Relaxed structures: Pnnm CuSe2(101) on Pm-3m PbTiO3(100)

2 cells of CuSe2(101) on 5 of PbTiO3(100), with [11-1] along [012]; the film is strained by +0.3% and −0.5% in the plane and +0.4% along its normal. The learned potential PET-MAD placed the film on the substrate, for up to three pairs of terminations. DFT then relaxed up to 6 Å on each side of the interface, with the rest of the substrate held and the rest of the film rigid, and the same atoms of each slab alone.

The interface (16 Cu, 75 O, 25 Pb, 32 Se and 25 Ti atoms), relaxed in r2SCAN+rVV10:
173
Lattice="3.9296 7.8592 0 -7.8592 3.9296 0 0 0 44.8" pbc="T T F"
O -2.101 1.958 7.161
Pb -7.421 3.977 7.175
Pb -3.491 3.977 7.175
Pb 0.438 3.977 7.175
O -6.03 5.888 7.161
O -2.101 5.888 7.161
O 1.829 5.888 7.161
Pb -3.491 7.907 7.175
Pb 0.438 7.907 7.175
O -2.101 9.817 7.161
Ti -1.837 1.986 9.035
O -6.017 3.921 9.044
O -2.087 3.921 9.044
O 1.842 3.921 9.044
Ti -5.766 5.916 9.035
Ti -1.837 5.916 9.035
Ti 2.093 5.916 9.035
O -2.087 7.851 9.044
O 1.842 7.851 9.044
Ti -1.837 9.846 9.035
O -0.039 1.934 9.082
O -3.969 5.864 9.082
O -0.039 5.864 9.082
O -3.969 9.793 9.082
O -0.039 9.793 9.082
O -2.051 1.951 11.057
Pb -7.649 3.962 11.09
Pb -3.72 3.962 11.09
Pb 0.21 3.962 11.09
O -5.981 5.88 11.057
O -2.051 5.88 11.057
O 1.879 5.88 11.057
Pb -3.72 7.891 11.09
Pb 0.21 7.891 11.09
O -2.051 9.81 11.057
O -3.93 1.965 13.018
Ti -1.965 1.965 13.018
O 0 1.965 13.018
O -5.894 3.93 13.018
O -1.965 3.93 13.018
O 1.965 3.93 13.018
Ti -5.894 5.894 13.018
O -3.93 5.894 13.018
Ti -1.965 5.894 13.018
O 0 5.894 13.018
Ti 1.965 5.894 13.018
O -1.965 7.859 13.018
O 1.965 7.859 13.018
O -3.93 9.824 13.018
Ti -1.965 9.824 13.018
Pb 0 0 14.983
O -1.965 1.965 14.983
Pb -3.93 3.93 14.983
Pb 0 3.93 14.983
O -5.894 5.894 14.983
O -1.965 5.894 14.983
O 1.965 5.894 14.983
Pb -3.93 7.859 14.983
Pb 0 7.859 14.983
O -1.965 9.824 14.983
O -3.93 1.965 16.948
Ti -1.965 1.965 16.948
O 0 1.965 16.948
O -5.894 3.93 16.948
O -1.965 3.93 16.948
O 1.965 3.93 16.948
Ti -5.894 5.894 16.948
O -3.93 5.894 16.948
Ti -1.965 5.894 16.948
O 0 5.894 16.948
Ti 1.965 5.894 16.948
O -1.965 7.859 16.948
O 1.965 7.859 16.948
O -3.93 9.824 16.948
Ti -1.965 9.824 16.948
Pb 0 0 18.912
O -1.965 1.965 18.912
Pb -3.93 3.93 18.912
Pb 0 3.93 18.912
O -5.894 5.894 18.912
O -1.965 5.894 18.912
O 1.965 5.894 18.912
Pb -3.93 7.859 18.912
Pb 0 7.859 18.912
O -1.965 9.824 18.912
Ti -2.02 1.904 20.846
Ti -2.041 5.826 20.829
Ti 1.91 5.819 20.836
O -3.893 5.939 20.844
Ti -2.037 9.786 20.834
O -3.889 1.995 20.855
O 0.036 2.008 20.875
O -5.848 3.959 20.851
O -1.92 3.964 20.878
Ti -5.952 5.826 20.864
O 0.034 5.969 20.851
O -5.859 7.899 20.857
O -1.893 7.904 20.864
O 1.998 7.895 20.857
O -3.898 9.87 20.88
Pb -0.101 7.785 22.747
O -1.89 5.984 22.839
O -1.953 1.965 22.88
O -5.813 5.94 22.86
O 1.94 5.984 22.867
O -1.852 9.861 22.853
Pb -0.087 3.781 23.012
Pb -3.978 3.868 23.043
Pb 3.831 7.785 23.039
Pb -4.05 7.771 23.075
Ti -2.072 1.872 24.742
O -1.916 3.996 24.706
Ti -5.955 5.794 24.737
Ti -1.979 5.849 24.655
Ti 1.851 5.855 24.687
Ti -2.02 9.739 24.663
O -3.877 9.899 24.719
O 0.062 2.005 24.761
O -5.835 3.965 24.815
O -3.85 5.949 24.818
O -5.833 7.933 24.812
O -1.925 7.909 24.816
O -3.889 2.03 24.906
O 0.029 5.926 24.895
O 2.042 7.9 24.921
Se -1.513 2.533 27.445
Se -0.039 7.97 27.434
Se -3.442 8.457 27.437
Se -5.904 6.04 27.494
Cu 0.417 3.973 28.042
Cu 2.338 8.002 28.041
Cu -3.515 6.064 28.07
Cu -1.534 9.819 28.112
Se -3.483 3.522 28.33
Se -6.927 4.06 28.33
Se 2.445 5.504 28.297
Se -1.009 6.04 28.359
Se 0.501 3.306 30.461
Se -3.879 6.652 30.476
Se 1.998 8.599 30.455
Se -1.456 9.184 30.494
Cu -3.401 2.833 30.834
Cu -7.299 4.681 30.827
Cu -1.415 6.634 30.871
Cu -5.383 8.703 30.87
Se -1.393 4.181 31.508
Se -4.876 4.802 31.498
Se 1.023 6.759 31.497
Se -3.363 10.077 31.506
Se 0.11 1.427 33.349
Se -3.358 2.008 33.343
Se -1.855 7.322 33.349
Se -5.323 7.903 33.343
Cu -1.336 3.404 33.97
Cu -5.297 5.453 33.96
Cu 0.597 7.418 33.96
Cu -3.301 9.298 33.97
Se -5.252 2.935 34.37
Se 0.643 4.9 34.37
Se -2.818 5.442 34.368
Se 3.076 7.407 34.368
Se -1.251 2.696 36.503
Se -5.652 6.072 36.502
Se 0.243 8.037 36.502
Se -3.215 8.59 36.503
Cu 0.743 4.277 36.736
Cu -3.103 5.997 36.736
Cu 2.792 7.962 36.736
Cu -1.222 10.171 36.736
Se -3.181 3.617 37.512
Se -6.642 4.176 37.51
Se 2.713 5.582 37.512
Se -0.747 6.14 37.51

The strained slab of Pnnm CuSe2(101) alone (16 Cu and 32 Se atoms), relaxed in r2SCAN+rVV10:
48
Lattice="3.9296 7.8592 0 -7.8592 3.9296 0 0 0 24" pbc="T T F"
Se -1.438 2.611 6.977
Se -5.853 6.03 6.977
Se 0.042 7.994 6.977
Se -3.403 8.506 6.977
Cu 0.498 3.944 7.695
Cu -3.503 6.126 7.694
Cu 2.391 8.091 7.694
Cu -1.466 9.837 7.695
Se -3.379 3.556 7.939
Se -6.839 4.109 7.938
Se 2.515 5.521 7.939
Se -0.944 6.074 7.939
Se 0.603 3.328 10.076
Se -3.789 6.682 10.074
Se 2.106 8.646 10.075
Se -1.362 9.223 10.076
Cu -3.313 2.861 10.438
Cu -7.204 4.706 10.439
Cu -1.31 6.671 10.44
Cu -5.277 8.755 10.438
Se -1.3 4.217 11.096
Se -4.779 4.829 11.092
Se 1.115 6.793 11.092
Se -3.264 10.111 11.096
Se 0.214 1.464 12.949
Se -3.253 2.045 12.942
Se -1.751 7.359 12.949
Se -5.218 7.939 12.942
Cu -1.231 3.44 13.569
Cu -5.193 5.49 13.559
Cu 0.702 7.455 13.559
Cu -3.196 9.335 13.569
Se -5.147 2.972 13.969
Se 0.747 4.937 13.969
Se -2.714 5.479 13.968
Se 3.18 7.443 13.968
Se -1.146 2.732 16.103
Se -5.547 6.109 16.101
Se 0.347 8.074 16.101
Se -3.111 8.627 16.103
Cu 0.847 4.314 16.335
Cu -2.998 6.034 16.335
Cu 2.896 7.999 16.335
Cu -1.118 10.208 16.335
Se -3.076 3.654 17.112
Se -6.537 4.212 17.11
Se -0.643 6.177 17.11
Se -5.041 9.548 17.112

The interface (16 Cu, 75 O, 25 Pb, 32 Se and 25 Ti atoms), relaxed in r2SCAN+rVV10:
173
Lattice="3.9296 7.8592 0 -7.8592 3.9296 0 0 0 44.8" pbc="T T F"
O -3.872 2.022 7.032
O 0.057 2.022 7.032
O -5.832 3.98 7.036
O -1.902 3.98 7.036
O -3.872 5.951 7.032
O 0.057 5.951 7.032
O -5.832 7.91 7.036
O -1.902 7.91 7.036
O 2.028 7.91 7.036
O -3.872 9.881 7.032
Ti -2.044 1.895 7.176
Ti -5.974 5.824 7.176
Ti -2.044 5.824 7.176
Ti 1.885 5.824 7.176
Ti -2.044 9.754 7.176
Pb -4.052 3.829 8.868
Pb -0.123 3.828 8.868
Pb -4.052 7.758 8.868
Pb -0.123 7.758 8.868
Pb 3.807 7.758 8.868
O -1.912 2.011 9.001
O -5.841 5.941 9.001
O -1.912 5.941 9.001
O 2.018 5.941 9.001
O -1.912 9.871 9.001
Ti -2.035 1.903 11.021
O -3.887 2.012 10.999
O 0.042 2.012 10.999
O -5.838 3.965 11.001
O -1.908 3.965 11.001
Ti -5.965 5.833 11.021
Ti -2.035 5.833 11.021
Ti 1.895 5.833 11.021
O -3.887 5.941 10.999
O 0.043 5.941 10.999
O -5.838 7.894 11.001
O -1.908 7.894 11.001
O 2.021 7.894 11.001
Ti -2.035 9.762 11.021
O -3.887 9.871 10.999
Pb 0 0 12.941
O -1.965 1.965 12.941
Pb -3.93 3.93 12.941
Pb 0 3.93 12.941
O -5.894 5.894 12.941
O -1.965 5.894 12.941
O 1.965 5.894 12.941
Pb -3.93 7.859 12.941
Pb 0 7.859 12.941
O -1.965 9.824 12.941
O -3.93 1.965 14.906
Ti -1.965 1.965 14.906
O 0 1.965 14.906
O -5.894 3.93 14.906
O -1.965 3.93 14.906
O 1.965 3.93 14.906
Ti -5.894 5.894 14.906
O -3.93 5.894 14.906
Ti -1.965 5.894 14.906
O 0 5.894 14.906
Ti 1.965 5.894 14.906
O -1.965 7.859 14.906
O 1.965 7.859 14.906
O -3.93 9.824 14.906
Ti -1.965 9.824 14.906
Pb 0 0 16.871
O -1.965 1.965 16.871
Pb -3.93 3.93 16.871
Pb 0 3.93 16.871
O -5.894 5.894 16.871
O -1.965 5.894 16.871
O 1.965 5.894 16.871
Pb -3.93 7.859 16.871
Pb 0 7.859 16.871
O -1.965 9.824 16.871
O -3.93 1.965 18.836
Ti -1.965 1.965 18.836
O 0 1.965 18.836
O -5.894 3.93 18.836
O -1.965 3.93 18.836
O 1.965 3.93 18.836
Ti -5.894 5.894 18.836
O -3.93 5.894 18.836
Ti -1.965 5.894 18.836
O 0 5.894 18.836
Ti 1.965 5.894 18.836
O -1.965 7.859 18.836
O 1.965 7.859 18.836
O -3.93 9.824 18.836
Ti -1.965 9.824 18.836
O -2.046 1.948 20.797
Pb -7.673 3.967 20.766
Pb -3.74 3.975 20.764
Pb 0.196 3.978 20.767
O -5.97 5.871 20.791
O -2.043 5.865 20.791
O 1.893 5.872 20.79
Pb -3.744 7.92 20.77
Pb 0.192 7.903 20.771
O -2.041 9.806 20.791
O -0.039 1.921 22.767
Ti -1.846 1.987 22.821
O -6.008 3.911 22.794
O -2.082 3.918 22.823
O 1.85 3.91 22.795
O -3.965 5.845 22.772
Ti -5.767 5.906 22.806
Ti -1.839 5.925 22.806
O -0.036 5.872 22.756
Ti 2.08 5.915 22.833
O -2.096 7.848 22.784
O 1.861 7.843 22.809
O -3.969 9.785 22.777
Ti -1.843 9.846 22.825
O -0.034 9.763 22.788
O -2.078 1.938 24.707
Pb 0.424 3.946 24.676
Pb -7.475 4.006 24.659
Pb -3.485 4.021 24.706
O -6.028 5.869 24.688
O -2.101 5.916 24.687
O 1.825 5.857 24.704
Pb -3.515 7.918 24.681
Pb 0.407 7.93 24.689
O -2.096 9.794 24.695
Se -1.606 4.292 27.636
Se -0.12 9.701 27.648
Se -3.561 10.197 27.639
Se 1.842 3.83 27.652
Cu -1.684 1.906 28.285
Cu -5.56 3.698 28.31
Cu 0.324 5.672 28.316
Cu -3.648 7.801 28.316
Se 0.845 1.867 28.529
Se -3.561 5.26 28.558
Se 2.342 7.223 28.561
Se -1.117 7.76 28.564
Se -2.008 2.473 30.689
Se -5.475 3.052 30.698
Se 0.416 5.014 30.699
Se -3.973 8.372 30.701
Cu 0.468 2.46 31.054
Cu -3.498 4.549 31.068
Cu 2.395 6.512 31.065
Cu -1.494 8.358 31.069
Se -7.379 3.94 31.719
Se -1.485 5.903 31.725
Se -4.97 6.516 31.715
Se 0.932 8.484 31.717
Se 0.021 3.148 33.569
Se -3.446 3.729 33.562
Se 2.448 5.694 33.562
Se -1.944 9.043 33.569
Cu -1.424 5.124 34.189
Cu -5.386 7.174 34.179
Cu 0.509 9.139 34.179
Cu -3.389 11.019 34.189
Se -0.942 1.268 34.587
Se -5.34 4.656 34.589
Se 0.555 6.621 34.589
Se -2.907 7.163 34.587
Se -3.775 1.899 36.721
Se -1.339 4.416 36.723
Se -5.74 7.793 36.721
Se -3.304 10.311 36.723
Cu -1.226 1.824 36.955
Cu -5.24 4.033 36.955
Cu 0.654 5.998 36.955
Cu -3.191 7.718 36.955
Se -3.269 5.338 37.731
Se -6.73 5.896 37.73
Se 2.625 7.303 37.731
Se -0.836 7.861 37.73
